Relaxed crystal structures

TaGeSb (P4/nmm), relaxed in r2SCAN+rVV10:
{"group": "P4/nmm", "origin": 2, "cell": {"a": 3.729, "c": 8.143}, "sites": [["Ta", "2c", 0.25, 0.25, 0.2459], ["Ge", "2a", 0.75, 0.25, 0], ["Sb", "2c", 0.25, 0.25, 0.6136]]}

ThBiSb (P4/nmm), relaxed in r2SCAN+rVV10:
{"group": "P4/nmm", "origin": 2, "cell": {"a": 4.476, "c": 9.197}, "sites": [["Th", "2c", 0.25, 0.25, 0.288], ["Bi", "2a", 0.75, 0.25, 0], ["Sb", "2c", 0.25, 0.25, 0.6391]]}

HfBiSb (P4/nmm), relaxed in r2SCAN+rVV10:
{"group": "P4/nmm", "origin": 2, "cell": {"a": 4.173, "c": 8.601}, "sites": [["Hf", "2c", 0.25, 0.25, 0.2568], ["Sb", "2a", 0.75, 0.25, 0], ["Bi", "2c", 0.25, 0.25, 0.62]]}

RhPtSb (Pnma), relaxed in r2SCAN+rVV10:
{"group": "Pnma", "cell": {"a": 6.552, "b": 3.74, "c": 8.289}, "sites": [["Pt", "4c", 0.0754, 0.25, 0.6958], ["Rh", "4c", 0.1219, 0.25, 0.0973], ["Sb", "4c", 0.7221, 0.25, 0.0994]]}

ThBiSb (I4/mmm), relaxed in r2SCAN+rVV10:
{"group": "I4/mmm", "cell": {"a": 4.457, "c": 18.604}, "sites": [["Th", "4e", 0, 0, 0.144], ["Bi", "4c", 0, 0.5, 0], ["Sb", "4e", 0, 0, 0.3169]]}

LaBiSb (I4/mmm), relaxed in r2SCAN+rVV10:
{"group": "I4/mmm", "cell": {"a": 4.562, "c": 18.495}, "sites": [["La", "4e", 0, 0, 0.155], ["Bi", "4c", 0, 0.5, 0], ["Sb", "4e", 0, 0, 0.3283]]}

SrBiSb (Cmmm), relaxed in r2SCAN+rVV10:
{"group": "Cmmm", "cell": {"a": 18.132, "b": 4.398, "c": 4.87}, "sites": [["Sr", "4g", 0.3527, 0, 0], ["Sb", "4h", 0.1954, 0, 0.5], ["Bi", "2a", 0, 0, 0], ["Bi", "2c", 0.5, 0, 0.5]]}

ThPbSb (P4/nmm), relaxed in r2SCAN+rVV10:
{"group": "P4/nmm", "origin": 2, "cell": {"a": 4.479, "c": 9.01}, "sites": [["Th", "2c", 0.25, 0.25, 0.2953], ["Pb", "2a", 0.75, 0.25, 0], ["Sb", "2c", 0.25, 0.25, 0.6522]]}

ThBiSb (I4/mmm), relaxed in PBEsol:
{"group": "I4/mmm", "cell": {"a": 4.437, "c": 18.236}, "sites": [["Th", "4e", 0, 0, 0.1441], ["Bi", "4c", 0, 0.5, 0], ["Sb", "4e", 0, 0, 0.3187]]}

ThBiSb (I4/mmm), relaxed in r2SCAN+rVV10:
{"group": "I4/mmm", "cell": {"a": 4.464, "c": 37.044}, "sites": [["Th", "4e", 0, 0, 0.0722], ["Th", "4e", 0, 0, 0.3219], ["Bi", "4c", 0, 0.5, 0], ["Bi", "4d", 0, 0.5, 0.25], ["Sb", "4e", 0, 0, 0.1592], ["Sb", "4e", 0, 0, 0.4088]]}

ThBiSb (Pnma), relaxed in r2SCAN+rVV10:
{"group": "Pnma", "cell": {"a": 7.873, "b": 4.381, "c": 10.701}, "sites": [["Th", "4c", 0.2075, 0.25, 0.3487], ["Sb", "4c", 0.0935, 0.25, 0.6661], ["Bi", "4c", 0.121, 0.25, 0.0482]]}

ThBiSb (Pnma), relaxed in r2SCAN+rVV10:
{"group": "Pnma", "cell": {"a": 7.905, "b": 4.397, "c": 10.547}, "sites": [["Th", "4c", 0.2201, 0.25, 0.347], ["Bi", "4c", 0.0903, 0.25, 0.6589], ["Sb", "4c", 0.1134, 0.25, 0.0453]]}
